Relaxed crystal structures

BaPt4Ge12 (Im-3), relaxed in PBE:
{"group": "Im-3", "cell": {"a": 8.798}, "sites": [["Ba", "2a", 0, 0, 0], ["Pt", "8c", 0.25, 0.25, 0.25], ["Ge", "24g", 0, 0.1524, 0.356]]}

BaFe4As12 (Im-3), relaxed in r2SCAN:
{"group": "Im-3", "cell": {"a": 8.38}, "sites": [["Ba", "2a", 0, 0, 0], ["Fe", "8c", 0.25, 0.25, 0.25], ["As", "24g", 0, 0.1548, 0.348]]}

BaPd4Ge12 (Im-3), relaxed in r2SCAN:
{"group": "Im-3", "cell": {"a": 8.722}, "sites": [["Ba", "2a", 0, 0, 0], ["Pd", "8c", 0.25, 0.25, 0.25], ["Ge", "24g", 0, 0.1521, 0.3575]]}

BaU4O12 (Im-3m), relaxed in r2SCAN:
{"group": "Im-3m", "cell": {"a": 8.459}, "sites": [["Ba", "2a", 0, 0, 0], ["U", "8c", 0.25, 0.25, 0.25], ["O", "24h", 0, 0.2411, 0.2411]]}

BaTe4O12 (Im-3), relaxed in r2SCAN:
{"group": "Im-3", "cell": {"a": 7.831}, "sites": [["Ba", "2a", 0, 0, 0], ["Te", "8c", 0.25, 0.25, 0.25], ["O", "24g", 0, 0.2223, 0.2681]]}

CaTe4O12 (Im-3), no spin, relaxed in r2SCAN:
{"group": "Im-3", "cell": {"a": 7.672}, "sites": [["Ca", "2a", 0, 0, 0], ["Te", "8c", 0.25, 0.25, 0.25], ["O", "24g", 0, 0.1998, 0.2747]]}

BaPd12B4 (Im-3), relaxed in r2SCAN:
{"group": "Im-3", "cell": {"a": 7.963}, "sites": [["Ba", "2a", 0, 0, 0], ["B", "8c", 0.25, 0.25, 0.25], ["Pd", "24g", 0, 0.1894, 0.3273]]}

BaIr4As12 (Im-3), relaxed in r2SCAN:
{"group": "Im-3", "cell": {"a": 8.644}, "sites": [["Ba", "2a", 0, 0, 0], ["Ir", "8c", 0.25, 0.25, 0.25], ["As", "24g", 0, 0.1488, 0.3517]]}
